Relaxed structures from a DFT study of Ni on Ru's site at the coherent twin boundary on (111) in Ru (Fm-3m)

They can include metastable forms and reference structures, such as a clean host or a free molecule. Learned potentials proposed many of the starting structures, and made any amorphous part.

A guest at one site (NiRu191), relaxed in r2SCAN:
192
Lattice="8.0305 -4.6364 0 0 9.2729 0 0 0 34.8831" pbc="T T T"
Ru 4.014 -2.317 0.042
Ru 6.694 -2.317 0.042
Ru 2.677 -0.001 0.043
Ru 5.355 -0.001 0.049
Ru 1.337 2.319 0.043
Ru 4.016 2.319 0.043
Ru 6.691 2.319 0.042
Ru 0 4.635 0.042
Ru 2.677 4.638 0.049
Ru 5.354 4.635 0.042
Ru 8.029 4.636 0.049
Ru 1.34 6.955 0.042
Ru 5.354 -3.091 2.241
Ru 8.029 -3.091 2.236
Ru 4.016 -0.774 2.236
Ru 6.686 -0.769 2.23
Ru 2.677 1.545 2.23
Ru 5.355 1.546 2.236
Ru 1.337 3.865 2.236
Ru 4.016 3.865 2.236
Ru 6.698 3.867 2.23
Ru 0 6.182 2.241
Ru 2.677 6.175 2.23
Ru 1.338 8.498 2.236
Ru 2.677 -1.53 4.425
Ru 5.359 -1.549 4.4
Ru 1.34 0.774 4.396
Ru 4.014 0.774 4.396
Ru 6.698 0.77 4.4
Ru 0.013 3.083 4.425
Ru 2.677 3.089 4.396
Ru 5.34 3.083 4.425
Ru 8.025 3.087 4.4
Ru 1.338 5.416 4.4
Ru 4.016 5.416 4.4
Ru 6.686 5.406 4.4
Ru 4.015 -2.314 6.631
Ru 6.696 -2.32 6.631
Ru 0.001 0.001 6.629
Ru 2.677 -0.003 6.603
Ru 5.353 0.001 6.629
Ru 1.336 2.32 6.603
Ru 4.018 2.32 6.603
Ru 6.688 2.317 6.631
Ru 0.003 4.634 6.631
Ru 2.677 4.635 6.629
Ru 5.351 4.634 6.631
Ru 1.339 6.959 6.631
Ru 5.354 -3.091 8.762
Ru 1.349 -0.753 8.762
Ru 4.005 -0.753 8.762
Ru 6.691 -0.772 8.762
Ru 0.023 1.545 8.762
Ni 2.677 1.545 8.762
Ru 5.331 1.545 8.762
Ru 1.35 3.845 8.762
Ru 4.003 3.845 8.762
Ru 6.693 3.864 8.762
Ru 0 6.182 8.762
Ru 2.677 6.181 8.762
Ru 4.015 -2.314 10.893
Ru 6.696 -2.32 10.893
Ru 0.001 0.001 10.894
Ru 2.677 -0.003 10.92
Ru 5.353 0.001 10.894
Ru 1.336 2.32 10.92
Ru 4.018 2.32 10.92
Ru 6.688 2.317 10.893
Ru 0.003 4.634 10.893
Ru 2.677 4.635 10.894
Ru 5.351 4.634 10.893
Ru 1.339 6.959 10.893
Ru 2.677 -1.53 13.098
Ru 5.359 -1.549 13.123
Ru 1.34 0.774 13.127
Ru 4.014 0.774 13.127
Ru 6.698 0.77 13.123
Ru 0.013 3.083 13.098
Ru 2.677 3.089 13.127
Ru 5.34 3.083 13.098
Ru 8.025 3.087 13.123
Ru 1.338 5.416 13.123
Ru 4.016 5.416 13.123
Ru 6.686 5.406 13.123
Ru 5.354 -3.091 15.283
Ru 8.029 -3.091 15.287
Ru 4.016 -0.774 15.287
Ru 6.686 -0.769 15.294
Ru 2.677 1.545 15.293
Ru 5.355 1.546 15.287
Ru 1.337 3.865 15.287
Ru 4.016 3.865 15.287
Ru 6.698 3.867 15.294
Ru 0 6.182 15.283
Ru 2.677 6.175 15.294
Ru 1.338 8.498 15.287
Ru 4.014 -2.317 17.481
Ru 6.694 -2.317 17.481
Ru 2.677 -0.001 17.48
Ru 5.355 -0.001 17.475
Ru 1.337 2.319 17.48
Ru 4.016 2.319 17.48
Ru 6.691 2.319 17.481
Ru 0 4.635 17.481
Ru 2.677 4.638 17.475
Ru 5.354 4.635 17.481
Ru 8.029 4.636 17.475
Ru 1.34 6.955 17.481
Ru 6.692 -3.863 19.672
Ru 2.677 -1.546 19.67
Ru 5.353 -1.545 19.672
Ru 1.339 0.773 19.67
Ru 4.015 0.773 19.67
Ru 6.692 0.773 19.672
Ru 0 3.091 19.67
Ru 2.677 3.09 19.67
Ru 5.354 3.091 19.67
Ru 1.338 5.409 19.672
Ru 4.015 5.409 19.672
Ru 0 7.728 19.672
Ru 5.354 -3.091 21.837
Ru 1.339 -0.773 21.838
Ru 4.015 -0.773 21.838
Ru 6.692 -0.773 21.838
Ru 0 1.545 21.838
Ru 2.677 1.545 21.84
Ru 5.353 1.545 21.838
Ru 1.339 3.864 21.838
Ru 4.015 3.864 21.838
Ru 6.692 3.864 21.838
Ru 0 6.182 21.837
Ru 2.677 6.182 21.838
Ru 4.016 -2.318 24.065
Ru 6.692 -2.319 24.065
Ru 0 0 24.065
Ru 2.677 0.001 24.065
Ru 5.354 0 24.065
Ru 1.339 2.318 24.065
Ru 4.014 2.318 24.065
Ru 6.693 2.318 24.065
Ru 0 4.637 24.065
Ru 2.677 4.637 24.065
Ru 5.354 4.637 24.065
Ru 1.338 6.954 24.065
Ru 6.692 -3.864 26.203
Ru 2.677 -1.546 26.203
Ru 5.354 -1.545 26.203
Ru 1.338 0.773 26.203
Ru 4.016 0.773 26.203
Ru 6.692 0.773 26.203
Ru 0 3.091 26.203
Ru 2.677 3.091 26.203
Ru 5.354 3.091 26.203
Ru 1.339 5.409 26.203
Ru 4.015 5.409 26.203
Ru 0 7.728 26.203
Ru 4.016 -2.318 28.342
Ru 6.692 -2.319 28.342
Ru 0 0 28.342
Ru 2.677 0.001 28.342
Ru 5.354 0 28.342
Ru 1.339 2.318 28.342
Ru 4.014 2.318 28.342
Ru 6.693 2.318 28.342
Ru 0 4.637 28.342
Ru 2.677 4.637 28.342
Ru 5.354 4.637 28.342
Ru 1.338 6.954 28.342
Ru 5.354 -3.091 30.569
Ru 1.339 -0.773 30.568
Ru 4.015 -0.773 30.568
Ru 6.692 -0.773 30.569
Ru 0 1.545 30.568
Ru 2.677 1.545 30.566
Ru 5.353 1.545 30.568
Ru 1.339 3.864 30.568
Ru 4.015 3.864 30.568
Ru 6.692 3.864 30.569
Ru 0 6.182 30.569
Ru 2.677 6.182 30.569
Ru 6.692 -3.863 32.734
Ru 2.677 -1.546 32.736
Ru 5.353 -1.545 32.734
Ru 1.339 0.773 32.737
Ru 4.015 0.773 32.737
Ru 6.692 0.773 32.734
Ru 0 3.091 32.736
Ru 2.677 3.09 32.737
Ru 5.354 3.091 32.736
Ru 1.338 5.409 32.734
Ru 4.015 5.409 32.734
Ru 0 7.728 32.734

A guest at one site (NiRu191), relaxed in r2SCAN:
192
Lattice="8.0305 -4.6364 0 0 9.2729 0 0 0 34.8831" pbc="T T T"
Ru 4.014 -2.317 0.041
Ru 6.694 -2.317 0.047
Ru 0 0 0.045
Ru 2.677 -0.002 0.047
Ru 5.354 0 0.049
Ru 1.337 2.319 0.047
Ru 4.017 2.319 0.041
Ru 6.691 2.319 0.047
Ru 0 4.635 0.041
Ru 2.677 4.636 0.049
Ru 5.354 4.635 0.047
Ru 1.34 6.956 0.047
Ru 1.337 -0.772 2.236
Ru 4.019 -0.775 2.233
Ru 6.692 -0.768 2.233
Ru 0 1.544 2.236
Ru 5.35 1.543 2.233
Ru 1.338 3.868 2.233
Ru 4.012 3.862 2.233
Ru 6.693 3.864 2.236
Ru 2.681 6.18 2.233
Ru 5.364 -3.097 2.253
Ru 2.667 1.54 2.253
Ru 0 6.194 2.253
Ru 6.698 -3.867 4.413
Ru 2.673 -1.543 4.406
Ru 5.356 -1.546 4.398
Ru 1.332 0.769 4.413
Ru 4.013 0.771 4.398
Ru 6.691 0.775 4.398
Ru 0 3.087 4.406
Ru 2.674 3.09 4.398
Ru 5.357 3.093 4.406
Ru 1.339 5.412 4.398
Ru 4.017 5.407 4.398
Ru 0 7.734 4.413
Ru 4.012 -2.317 6.623
Ru 6.695 -2.311 6.622
Ni 0 0 6.6
Ru 2.681 -0.006 6.622
Ru 5.354 0 6.628
Ru 1.335 2.325 6.622
Ru 4.018 2.32 6.623
Ru 6.684 2.317 6.622
Ru 0 4.633 6.623
Ru 2.677 4.636 6.628
Ru 5.349 4.63 6.622
Ru 1.346 6.954 6.622
Ru 1.318 -0.761 8.748
Ru 0 1.521 8.748
Ru 6.713 3.876 8.748
Ru 5.357 -3.093 8.755
Ru 4.016 -0.773 8.761
Ru 6.692 -0.772 8.761
Ru 2.674 1.544 8.755
Ru 5.354 1.545 8.761
Ru 1.339 3.864 8.761
Ru 4.015 3.864 8.761
Ru 0 6.185 8.755
Ru 2.677 6.181 8.761
Ru 4.013 -2.317 10.888
Ru 6.705 -2.314 10.893
Ru 0 0 10.908
Ru 2.674 -0.013 10.893
Ru 5.354 0 10.897
Ru 1.326 2.323 10.893
Ru 4.017 2.319 10.888
Ru 6.682 2.327 10.893
Ru 0 4.634 10.888
Ru 2.677 4.636 10.897
Ru 5.356 4.623 10.893
Ru 1.348 6.963 10.893
Ru 6.688 -3.862 13.121
Ru 2.676 -1.545 13.117
Ru 5.356 -1.548 13.12
Ru 1.342 0.775 13.121
Ru 4.012 0.772 13.12
Ru 6.694 0.776 13.12
Ru 0 3.09 13.117
Ru 2.675 3.088 13.12
Ru 5.354 3.091 13.117
Ru 1.337 5.412 13.12
Ru 4.019 5.409 13.12
Ru 0 7.723 13.121
Ru 5.353 -3.09 15.289
Ru 1.338 -0.773 15.287
Ru 4.015 -0.772 15.288
Ru 6.692 -0.773 15.288
Ru 0 1.545 15.287
Ru 2.678 1.546 15.289
Ru 5.354 1.546 15.288
Ru 1.339 3.863 15.288
Ru 4.016 3.864 15.288
Ru 6.692 3.864 15.287
Ru 0 6.181 15.289
Ru 2.676 6.182 15.288
Ru 4.016 -2.319 17.48
Ru 6.692 -2.318 17.479
Ru 0 0 17.479
Ru 2.677 0 17.479
Ru 5.354 0 17.48
Ru 1.339 2.318 17.479
Ru 4.015 2.318 17.48
Ru 6.692 2.318 17.479
Ru 0 4.637 17.48
Ru 2.677 4.636 17.48
Ru 5.353 4.637 17.479
Ru 1.338 6.954 17.479
Ru 6.693 -3.864 19.671
Ru 2.676 -1.545 19.672
Ru 5.354 -1.546 19.672
Ru 1.338 0.772 19.671
Ru 4.015 0.773 19.672
Ru 6.692 0.773 19.672
Ru 0 3.09 19.672
Ru 2.677 3.091 19.672
Ru 5.354 3.091 19.672
Ru 1.338 5.409 19.672
Ru 4.015 5.409 19.672
Ru 0 7.728 19.671
Ru 5.354 -3.091 21.839
Ru 1.339 -0.773 21.838
Ru 4.015 -0.773 21.838
Ru 6.692 -0.773 21.838
Ru 0 1.546 21.838
Ru 2.677 1.545 21.839
Ru 5.354 1.546 21.838
Ru 1.338 3.864 21.838
Ru 4.015 3.864 21.838
Ru 6.691 3.863 21.838
Ru 0 6.182 21.839
Ru 2.677 6.182 21.838
Ru 4.016 -2.319 24.066
Ru 6.692 -2.319 24.066
Ru 0 0 24.066
Ru 2.677 0 24.066
Ru 5.354 0 24.066
Ru 1.339 2.318 24.066
Ru 4.015 2.318 24.066
Ru 6.693 2.318 24.066
Ru 0 4.637 24.066
Ru 2.677 4.636 24.066
Ru 5.354 4.637 24.066
Ru 1.338 6.955 24.066
Ru 6.692 -3.864 26.204
Ru 2.677 -1.545 26.204
Ru 5.354 -1.545 26.204
Ru 1.338 0.773 26.204
Ru 4.015 0.773 26.204
Ru 6.692 0.773 26.204
Ru 0 3.091 26.204
Ru 2.677 3.091 26.204
Ru 5.354 3.091 26.204
Ru 1.339 5.409 26.204
Ru 4.015 5.409 26.204
Ru 0 7.727 26.204
Ru 4.015 -2.318 28.343
Ru 6.692 -2.318 28.342
Ru 0 0 28.343
Ru 2.677 0 28.342
Ru 5.354 0 28.343
Ru 1.338 2.318 28.342
Ru 4.015 2.318 28.343
Ru 6.692 2.318 28.342
Ru 0 4.636 28.343
Ru 2.677 4.636 28.343
Ru 5.354 4.637 28.342
Ru 1.338 6.955 28.342
Ru 5.354 -3.091 30.571
Ru 1.339 -0.773 30.57
Ru 4.015 -0.773 30.57
Ru 6.692 -0.773 30.57
Ru 0 1.546 30.57
Ru 2.677 1.545 30.571
Ru 5.354 1.546 30.57
Ru 1.338 3.864 30.57
Ru 4.015 3.864 30.57
Ru 6.692 3.864 30.57
Ru 0 6.182 30.571
Ru 2.677 6.182 30.57
Ru 6.692 -3.863 32.736
Ru 2.677 -1.546 32.741
Ru 5.353 -1.547 32.735
Ru 1.339 0.773 32.736
Ru 4.014 0.774 32.735
Ru 6.693 0.773 32.735
Ru 0 3.091 32.741
Ru 2.677 3.09 32.735
Ru 5.353 3.091 32.741
Ru 1.337 5.41 32.735
Ru 4.016 5.41 32.735
Ru 0 7.727 32.736

A guest at one site (NiRu191), relaxed in r2SCAN:
192
Lattice="8.0305 -4.6364 0 0 9.2729 0 0 0 34.8831" pbc="T T T"
Ru 4.021 -2.322 0.042
Ru 0.001 0.001 0.044
Ru 2.676 0.001 0.044
Ru 5.36 -0.003 0.042
Ru 1.338 2.317 0.044
Ru 6.687 2.315 0.042
Ru 0 4.643 0.042
Ru 2.677 4.643 0.042
Ru 5.348 4.634 0.042
Ru 6.704 -2.325 0.063
Ru 4.004 2.312 0.063
Ru 1.338 6.968 0.063
Ru 1.338 -0.766 2.24
Ru 4.011 -0.77 2.242
Ru 6.694 -0.773 2.232
Ru 0.006 1.542 2.24
Ru 2.671 1.542 2.24
Ru 5.353 1.543 2.232
Ru 8.029 1.547 2.232
Ru 1.338 3.859 2.242
Ru 4.013 3.864 2.232
Ru 6.696 3.866 2.242
Ru 2.678 6.184 2.232
Ru 5.355 6.18 2.232
Ru 6.694 -3.862 4.398
Ru 2.675 -1.544 4.398
Ru 5.353 -1.545 4.398
Ni 1.338 0.773 4.411
Ru 4.013 0.774 4.398
Ru 6.692 0.773 4.398
Ru 0 3.088 4.398
Ru 2.677 3.088 4.398
Ru 5.354 3.091 4.398
Ru 1.338 5.409 4.398
Ru 4.015 5.409 4.398
Ru 0.002 7.728 4.398
Ru 6.697 -2.321 6.619
Ru 0 0 6.613
Ru 2.677 0 6.613
Ru 5.353 0.002 6.623
Ru 8.029 -0.002 6.623
Ru 1.338 2.318 6.613
Ru 4.01 2.315 6.619
Ru 6.695 2.318 6.623
Ru 2.678 4.634 6.623
Ru 5.355 4.639 6.623
Ru 1.338 6.961 6.619
Ru 4.013 6.955 6.623
Ru 4.01 -0.769 8.746
Ru 1.338 3.857 8.746
Ru 6.698 3.867 8.746
Ru 5.353 -3.089 8.759
Ru 1.338 -0.771 8.755
Ru 6.69 -0.773 8.759
Ru 0.002 1.544 8.755
Ru 2.675 1.544 8.755
Ru 5.355 1.548 8.759
Ru 4.018 3.863 8.759
Ru 0.002 6.18 8.759
Ru 2.675 6.18 8.759
Ru 6.693 -2.319 10.893
Ru 0 0 10.894
Ru 2.676 0 10.894
Ru 5.354 0.002 10.893
Ru 8.029 -0.001 10.893
Ru 1.338 2.318 10.894
Ru 4.014 2.318 10.893
Ru 6.694 2.317 10.893
Ru 2.679 4.635 10.893
Ru 5.354 4.639 10.893
Ru 1.338 6.956 10.893
Ru 4.013 6.954 10.893
Ru 6.692 -3.865 13.122
Ru 2.678 -1.545 13.122
Ru 5.352 -1.545 13.123
Ru 1.338 0.773 13.12
Ru 4.015 0.772 13.122
Ru 6.692 0.773 13.118
Ru 0.001 3.091 13.122
Ru 2.676 3.091 13.122
Ru 5.355 3.092 13.123
Ru 1.338 5.408 13.123
Ru 4.015 5.409 13.118
Ru -0.001 7.728 13.122
Ru 5.354 -3.091 15.288
Ru 1.338 -0.773 15.288
Ru 4.016 -0.773 15.287
Ru 6.692 -0.773 15.288
Ru 0 1.546 15.288
Ru 2.677 1.546 15.288
Ru 5.353 1.546 15.288
Ru 1.338 3.864 15.287
Ru 4.015 3.863 15.288
Ru 6.692 3.863 15.287
Ru 0 6.182 15.288
Ru 2.677 6.182 15.288
Ru 4.015 -2.319 17.48
Ru 6.692 -2.318 17.48
Ru 0 0 17.481
Ru 2.676 0 17.481
Ru 5.354 0 17.48
Ru 1.338 2.318 17.481
Ru 4.015 2.318 17.48
Ru 6.692 2.318 17.48
Ru 0 4.636 17.48
Ru 2.677 4.636 17.48
Ru 5.354 4.637 17.48
Ru 1.338 6.954 17.48
Ru 6.692 -3.864 19.672
Ru 2.677 -1.545 19.672
Ru 5.354 -1.546 19.672
Ru 1.338 0.773 19.672
Ru 4.015 0.772 19.672
Ru 6.692 0.773 19.672
Ru 0 3.091 19.672
Ru 2.677 3.091 19.672
Ru 5.354 3.091 19.672
Ru 1.338 5.409 19.672
Ru 4.015 5.409 19.672
Ru 0 7.727 19.672
Ru 5.354 -3.091 21.839
Ru 1.338 -0.773 21.839
Ru 4.015 -0.773 21.839
Ru 6.692 -0.773 21.839
Ru 0 1.545 21.839
Ru 2.677 1.545 21.839
Ru 5.353 1.546 21.839
Ru 1.338 3.864 21.839
Ru 4.015 3.863 21.839
Ru 6.692 3.864 21.839
Ru 0 6.182 21.839
Ru 2.677 6.182 21.839
Ru 4.015 -2.318 24.067
Ru 6.692 -2.318 24.066
Ru 0 0 24.067
Ru 2.677 0 24.067
Ru 5.354 0 24.067
Ru 1.338 2.318 24.067
Ru 4.015 2.318 24.066
Ru 6.692 2.318 24.067
Ru 0 4.636 24.067
Ru 2.677 4.636 24.067
Ru 5.354 4.637 24.067
Ru 1.338 6.955 24.066
Ru 6.692 -3.863 26.205
Ru 2.677 -1.546 26.205
Ru 5.354 -1.546 26.205
Ru 1.338 0.773 26.204
Ru 4.015 0.773 26.205
Ru 6.692 0.773 26.205
Ru 0 3.091 26.205
Ru 2.677 3.091 26.205
Ru 5.353 3.091 26.205
Ru 1.338 5.41 26.205
Ru 4.015 5.409 26.205
Ru 0 7.727 26.205
Ru 4.015 -2.318 28.343
Ru 6.692 -2.318 28.345
Ru 0 0 28.344
Ru 2.677 0 28.344
Ru 5.353 0 28.343
Ru 1.338 2.318 28.344
Ru 4.016 2.318 28.345
Ru 6.692 2.319 28.343
Ru 0.001 4.636 28.343
Ru 2.676 4.636 28.343
Ru 5.354 4.636 28.343
Ru 1.338 6.954 28.345
Ru 5.354 -3.09 30.57
Ru 1.338 -0.773 30.57
Ru 4.016 -0.773 30.574
Ru 6.692 -0.774 30.57
Ru 0 1.546 30.57
Ru 2.677 1.546 30.57
Ru 5.353 1.546 30.57
Ru 1.338 3.864 30.574
Ru 4.016 3.863 30.57
Ru 6.692 3.863 30.574
Ru 0.001 6.182 30.57
Ru 2.676 6.182 30.57
Ru 6.692 -3.865 32.74
Ru 2.677 -1.545 32.74
Ru 5.351 -1.544 32.732
Ru 1.338 0.773 32.736
Ru 4.015 0.772 32.74
Ru 6.692 0.773 32.743
Ru 0.001 3.091 32.74
Ru 2.676 3.091 32.74
Ru 5.356 3.092 32.732
Ru 1.338 5.407 32.732
Ru 4.015 5.409 32.743
Ru -0.001 7.728 32.74

A guest at one site (NiRu191), relaxed in r2SCAN:
192
Lattice="8.0305 -4.6364 0 0 9.2729 0 0 0 34.8831" pbc="T T T"
Ru 4.017 -2.316 0.041
Ru 6.693 -2.321 0.041
Ru 0.003 0.002 0.047
Ru 5.35 0.002 0.047
Ru 6.691 2.315 0.041
Ru 0.003 4.637 0.041
Ru 2.677 4.633 0.047
Ru 5.351 4.637 0.041
Ru 1.337 6.957 0.041
Ru 2.677 0.007 0.052
Ru 1.344 2.315 0.052
Ru 4.01 2.315 0.052
Ru 5.354 -3.091 2.231
Ru 1.339 -0.771 2.232
Ru 4.015 -0.771 2.232
Ru 6.692 -0.773 2.233
Ru 0.001 1.545 2.232
Ni 2.677 1.545 2.227
Ru 5.352 1.545 2.232
Ru 1.34 3.863 2.232
Ru 4.014 3.863 2.232
Ru 6.692 3.864 2.233
Ru 0 6.182 2.231
Ru 2.677 6.182 2.233
Ru 6.695 -3.861 4.398
Ru 2.677 -1.543 4.39
Ru 5.35 -1.544 4.398
Ru 1.347 0.778 4.387
Ru 4.007 0.778 4.387
Ru 6.689 0.775 4.398
Ru 0.002 3.09 4.39
Ru 2.677 3.081 4.387
Ru 5.352 3.09 4.39
Ru 1.338 5.405 4.398
Ru 4.016 5.405 4.398
Ru 0.004 7.729 4.398
Ru 6.686 -2.316 6.622
Ru 0.012 0.007 6.601
Ru 2.677 0.001 6.622
Ru 5.342 0.007 6.601
Ru 8.025 0.005 6.622
Ru 1.339 2.318 6.622
Ru 4.014 2.318 6.622
Ru 6.699 2.32 6.622
Ru 2.677 4.623 6.601
Ru 5.359 4.641 6.622
Ru 1.337 6.948 6.622
Ru 4.017 6.948 6.622
Ru 5.354 -3.091 8.754
Ru 1.338 -0.772 8.755
Ru 4.016 -0.772 8.755
Ru 6.691 -0.772 8.759
Ru 0 1.545 8.755
Ru 2.677 1.545 8.759
Ru 5.354 1.545 8.755
Ru 1.339 3.864 8.755
Ru 4.015 3.864 8.755
Ru 6.693 3.864 8.759
Ru 0 6.182 8.754
Ru 2.677 6.18 8.759
Ru 4.012 -2.317 10.896
Ru 6.695 -2.316 10.896
Ru 0 0 10.893
Ru 2.677 -0.002 10.896
Ru 5.354 0 10.893
Ru 1.337 2.319 10.896
Ru 4.017 2.319 10.896
Ru 6.69 2.32 10.896
Ru 0 4.633 10.896
Ru 2.677 4.637 10.893
Ru 5.354 4.633 10.896
Ru 1.341 6.956 10.896
Ru 6.691 -3.863 13.122
Ru 2.677 -1.545 13.121
Ru 5.354 -1.546 13.122
Ru 1.339 0.773 13.123
Ru 4.014 0.773 13.123
Ru 6.693 0.773 13.122
Ru 0 3.091 13.121
Ru 2.677 3.09 13.123
Ru 5.353 3.091 13.121
Ru 1.338 5.41 13.122
Ru 4.016 5.41 13.122
Ru 0 7.727 13.122
Ru 5.354 -3.091 15.289
Ru 1.338 -0.773 15.289
Ru 4.016 -0.773 15.289
Ru 6.692 -0.773 15.289
Ru 0 1.545 15.289
Ru 2.677 1.545 15.288
Ru 5.354 1.545 15.289
Ru 1.339 3.864 15.289
Ru 4.015 3.864 15.289
Ru 6.692 3.864 15.289
Ru 0 6.182 15.289
Ru 2.677 6.182 15.289
Ru 4.015 -2.318 17.481
Ru 6.692 -2.318 17.481
Ru 0 0 17.481
Ru 2.677 0 17.481
Ru 5.354 0 17.481
Ru 1.338 2.318 17.481
Ru 4.015 2.318 17.481
Ru 6.692 2.318 17.481
Ru 0 4.637 17.481
Ru 2.677 4.636 17.481
Ru 5.354 4.637 17.481
Ru 1.338 6.955 17.481
Ru 6.692 -3.864 19.674
Ru 2.677 -1.545 19.674
Ru 5.354 -1.545 19.674
Ru 1.338 0.773 19.673
Ru 4.015 0.773 19.673
Ru 6.692 0.773 19.674
Ru 0 3.091 19.674
Ru 2.677 3.091 19.673
Ru 5.354 3.091 19.674
Ru 1.338 5.409 19.674
Ru 4.015 5.409 19.674
Ru 0 7.727 19.674
Ru 5.354 -3.091 21.841
Ru 1.339 -0.773 21.84
Ru 4.015 -0.773 21.84
Ru 6.692 -0.773 21.84
Ru 0 1.546 21.84
Ru 2.677 1.545 21.841
Ru 5.354 1.546 21.84
Ru 1.338 3.864 21.84
Ru 4.015 3.864 21.84
Ru 6.692 3.864 21.84
Ru 0 6.182 21.841
Ru 2.677 6.182 21.84
Ru 4.016 -2.319 24.068
Ru 6.692 -2.319 24.068
Ru 0 0 24.068
Ru 2.677 0.001 24.067
Ru 5.353 0 24.068
Ru 1.339 2.318 24.067
Ru 4.015 2.318 24.067
Ru 6.693 2.318 24.068
Ru 0 4.637 24.068
Ru 2.677 4.636 24.068
Ru 5.354 4.637 24.068
Ru 1.338 6.954 24.068
Ru 6.693 -3.864 26.206
Ru 2.677 -1.545 26.207
Ru 5.354 -1.545 26.206
Ru 1.338 0.773 26.207
Ru 4.015 0.773 26.207
Ru 6.692 0.772 26.206
Ru 0 3.091 26.207
Ru 2.677 3.091 26.207
Ru 5.354 3.091 26.207
Ru 1.339 5.409 26.206
Ru 4.015 5.409 26.206
Ru 0 7.728 26.206
Ru 4.015 -2.318 28.343
Ru 6.692 -2.318 28.343
Ru 2.677 0 28.344
Ru 5.355 -0.001 28.349
Ru 1.338 2.318 28.344
Ru 4.015 2.318 28.344
Ru 6.692 2.319 28.343
Ru 0 4.636 28.343
Ru 2.677 4.638 28.349
Ru 5.354 4.636 28.343
Ru 8.029 4.636 28.349
Ru 1.339 6.955 28.343
Ru 5.354 -3.091 30.574
Ru 1.338 -0.772 30.574
Ru 4.015 -0.772 30.574
Ru 6.692 -0.773 30.567
Ru 0 1.545 30.574
Ru 2.677 1.545 30.57
Ru 5.353 1.545 30.574
Ru 1.339 3.864 30.574
Ru 4.015 3.864 30.574
Ru 6.692 3.864 30.567
Ru 0 6.182 30.574
Ru 2.677 6.182 30.567
Ru 5.359 -1.548 32.735
Ru 1.339 0.773 32.738
Ru 4.015 0.773 32.738
Ru 6.697 0.77 32.735
Ru 2.677 3.09 32.738
Ru 8.025 3.088 32.735
Ru 1.339 5.415 32.735
Ru 4.015 5.415 32.735
Ru 6.687 5.406 32.735
Ru 2.677 -1.532 32.754
Ru 0.012 3.084 32.754
Ru 5.342 3.084 32.754
